Relaxed point defects in SiS2 (I-42d)

Each is one defect in a periodic cell, named by the atoms that it adds and removes. Nearby atoms may have rearranged, and its site needn't be the most stable one. Unless it was free, the lattice is the bulk crystal's, which may come from another functional.

Al in place of one Si atom (AlS32Si15, charge +1), relaxed in r2SCAN:
48
Lattice="-11.1045 0 0 0 -11.1045 0 -5.5523 -5.5523 8.6949" pbc="T T T"
Al -11.127 -11.095 0.73
S -4.356 -9.692 1.006
S -6.776 -6.925 1.038
S -4.338 -4.176 1.043
S -6.764 -1.409 0.992
S -1.215 -6.943 1.078
S -9.887 -4.174 1.09
S -1.329 -1.587 1.338
S -9.78 -9.544 1.36
Si -5.57 -8.308 2.115
Si -5.542 -2.779 2.109
Si -11.092 -8.185 2.297
Si -11.112 -2.92 2.3
S -4.156 -12.644 3.158
S -6.941 -9.549 3.175
S -4.184 -7.101 3.222
S -6.913 -3.988 3.226
S -12.479 -9.441 3.349
S -9.729 -12.763 3.352
S -9.754 -6.989 3.43
S -12.455 -4.109 3.437
Si -2.743 -13.817 4.258
Si -8.371 -8.383 4.268
Si -8.217 -13.871 4.375
Si -2.892 -8.333 4.371
S -7.08 -7.089 5.343
S -4.034 -4.027 5.312
S -7.035 -12.46 5.433
S -12.681 -12.448 5.391
S -9.536 -9.766 5.388
S -4.075 -9.753 5.42
S -12.895 -7.007 5.668
S -9.325 -4.112 5.653
Si -8.217 -5.717 6.45
Si -13.997 -5.38 6.438
Si -13.911 -11.1 6.503
Si -8.302 -11.105 6.508
S -4.78 -6.303 7.353
S -6.312 -4.788 7.354
S -12.573 -15.424 7.613
S -15.262 -12.319 7.619
S -9.704 -12.312 7.577
S -12.503 -9.89 7.567
S -6.938 -9.886 7.613
S -9.618 -6.769 7.65
Si -11.108 -11.1 8.643
Si -11.111 -5.545 8.635
Si -5.552 -11.104 8.691

Al in place of one Si atom (AlS64Si31, charge -1), relaxed in r2SCAN:
96
Lattice="0 -11.1045 -8.6949 -11.1045 0 -8.6949 11.1045 0 -8.6949" pbc="T T T"
S -1.368 -9.514 -22.829
Si -2.76 -8.333 -21.745
S -3.977 -9.716 -20.654
S 1.579 -9.709 -20.651
S -1.567 -6.938 -20.651
Si 2.776 -11.102 -19.569
S -6.917 -9.922 -18.515
S -1.384 -9.9 -18.481
S 4.152 -9.898 -18.467
S -4.165 -6.759 -18.491
S 1.388 -6.75 -18.483
S -1.385 -4.349 -18.48
Si 0.002 -5.551 -17.384
Si 5.553 -5.552 -17.377
S -4.354 -9.716 -16.298
S 1.205 -9.719 -16.299
S 6.757 -9.718 -16.301
S -9.834 -9.638 -16.256
S -1.206 -6.954 -16.313
S -6.762 -6.941 -16.325
S 4.346 -6.939 -16.29
S -4.341 -4.163 -16.326
S 1.183 -4.187 -16.265
S -1.27 -1.466 -16.257
Si -11.039 -8.315 -15.205
Si -5.558 -8.318 -15.222
Si -0.001 -8.329 -15.211
Si 5.556 -8.332 -15.211
Si -5.545 -2.786 -15.223
Si -0.065 -2.79 -15.206
Si 5.55 -2.773 -15.211
S -4.16 -7.103 -14.162
S -6.943 -4.001 -14.163
S -6.943 -9.51 -14.124
S -1.394 -9.525 -14.128
S 4.168 -9.537 -14.13
S 1.39 -7.128 -14.125
S 6.943 -7.125 -14.124
S 4.163 -3.981 -14.126
S -4.16 -1.593 -14.125
S 1.368 -1.592 -14.133
S -9.728 -7.069 -14.047
S -1.377 -4.035 -14.05
Si -2.803 -8.326 -13.052
Si -8.3 -2.779 -13.053
Si 2.761 -2.772 -13.05
Si -8.325 -8.3 -13.032
Si 2.773 -8.344 -13.034
Si -2.778 -2.804 -13.032
S -4.034 -9.727 -12.036
S 1.592 -9.737 -11.951
S -1.592 -6.943 -11.961
S 3.981 -6.942 -11.961
S -9.51 -4.161 -11.961
S 1.568 -4.167 -11.955
S 7.124 -4.163 -11.96
S -7.068 -1.377 -12.038
S -1.578 -1.395 -11.957
S 3.977 -1.389 -11.96
S -7.102 -6.943 -11.923
S -4.001 -4.16 -11.922
Si -2.788 -11.039 -10.879
Si -2.786 -5.559 -10.862
Si 2.773 -5.556 -10.874
Si -8.317 -5.545 -10.863
Si 8.332 -5.55 -10.874
Si -8.313 -0.065 -10.879
Si -2.774 -0.002 -10.873
S -1.464 -9.834 -9.829
S -4.163 -6.763 -9.761
S 1.386 -6.756 -9.786
S -1.387 -4.354 -9.787
S -6.941 -4.341 -9.759
S 4.166 -4.346 -9.795
S -9.637 -1.27 -9.829
S -4.15 -1.206 -9.772
S 1.386 -1.204 -9.787
S 6.919 -1.181 -9.821
Si 0 -5.555 -8.689
Si 5.553 -5.552 -8.708
Si -5.553 0 -8.7
Si 0.001 0 -8.695
Si 5.555 -0.001 -8.701
S -1.182 -6.919 -7.57
S -4.345 -4.165 -7.595
S 1.207 -4.151 -7.619
S -6.756 -1.386 -7.604
S -1.203 -1.385 -7.603
S 4.356 -1.388 -7.603
Si 0.003 -2.776 -6.516
S -1.389 -3.977 -5.431
S -4.167 -1.568 -5.434
S 1.396 -1.579 -5.433
Si -2.771 -2.761 -4.339
S -1.59 -1.367 -3.258
Al 0.002 0 0

Al in place of one Si atom (AlS64Si31, atomic moments summing to 0.6 μB), relaxed in r2SCAN:
96
Lattice="0 -11.1045 -8.6949 -11.1045 0 -8.6949 11.1045 0 -8.6949" pbc="T T T"
S -1.354 -9.522 -22.815
Si -2.761 -8.333 -21.743
S -3.97 -9.726 -20.659
S 1.579 -9.704 -20.648
S -1.573 -6.94 -20.642
Si 2.774 -11.097 -19.561
Si 2.792 -5.549 -19.546
S -6.929 -9.919 -18.499
S -1.385 -9.902 -18.478
S 4.159 -9.895 -18.466
S -4.166 -6.761 -18.486
S 1.393 -6.757 -18.474
S -1.383 -4.341 -18.478
Si 0.002 -5.554 -17.387
Si 5.553 -5.552 -17.377
S -4.345 -9.712 -16.302
S 1.208 -9.72 -16.297
S 6.765 -9.722 -16.297
S -9.835 -9.645 -16.251
S -6.771 -6.942 -16.326
S -1.21 -6.95 -16.312
S 4.346 -6.94 -16.291
S -4.333 -4.164 -16.328
S 1.188 -4.17 -16.282
S -1.265 -1.458 -16.253
Si -11.047 -8.302 -15.189
Si -5.553 -8.313 -15.229
Si -0.007 -8.333 -15.215
Si 5.557 -8.331 -15.214
Si -0.056 -2.802 -15.191
Si 5.548 -2.775 -15.215
S -4.162 -7.092 -14.164
S -6.942 -4.012 -14.166
S -6.941 -9.505 -14.127
S -1.4 -9.53 -14.129
S 4.167 -9.534 -14.13
S 1.38 -7.134 -14.118
S 6.946 -7.126 -14.126
S 4.157 -3.98 -14.131
S -4.162 -1.601 -14.128
S 1.355 -1.583 -14.121
S -9.727 -7.064 -14.042
S -1.379 -4.04 -14.049
Si -2.806 -8.322 -13.06
Si -8.295 -2.783 -13.058
Si -8.319 -8.296 -13.022
Si 2.771 -8.344 -13.034
Si -2.784 -2.808 -13.025
Si 2.762 -2.773 -13.049
S 1.585 -9.75 -11.958
S -4.038 -9.726 -12.037
S -1.598 -6.943 -11.956
S 3.978 -6.947 -11.955
S -9.503 -4.157 -11.951
S 7.127 -4.156 -11.954
S -7.06 -1.379 -12.04
S -1.575 -1.401 -11.957
S 3.972 -1.381 -11.965
S -7.093 -6.942 -11.914
S -4.01 -4.161 -11.915
S 1.572 -4.165 -11.949
Si -2.799 -11.044 -10.892
Si -2.791 -5.555 -10.852
Si 2.774 -5.558 -10.868
Si 8.328 -5.547 -10.867
Si -8.3 -0.061 -10.893
Si -2.772 -0.01 -10.866
S -1.472 -9.829 -9.824
S -4.161 -6.771 -9.754
S 1.381 -6.765 -9.785
S -6.943 -4.333 -9.751
S -1.393 -4.347 -9.779
S 4.163 -4.345 -9.789
S -9.628 -1.276 -9.823
S -4.154 -1.213 -9.768
S 1.389 -1.207 -9.783
S 6.937 -1.187 -9.803
Al 0.003 -11.103 -8.709
Si 5.552 -5.553 -8.704
Si -0.001 -5.549 -8.691
Si -5.549 0 -8.693
Si 0.002 -0.001 -8.693
Si 5.555 -0.001 -8.695
S -1.186 -6.931 -7.584
S -4.343 -4.166 -7.595
S 1.213 -4.156 -7.617
S -6.762 -1.381 -7.601
S -1.203 -1.386 -7.601
S 4.35 -1.393 -7.611
Si 0.01 -2.774 -6.518
Si 5.555 -2.793 -6.535
S -1.379 -3.972 -5.422
S -4.166 -1.572 -5.435
S 1.402 -1.576 -5.432
Si -2.77 -2.761 -4.339
S -1.582 -1.356 -3.263
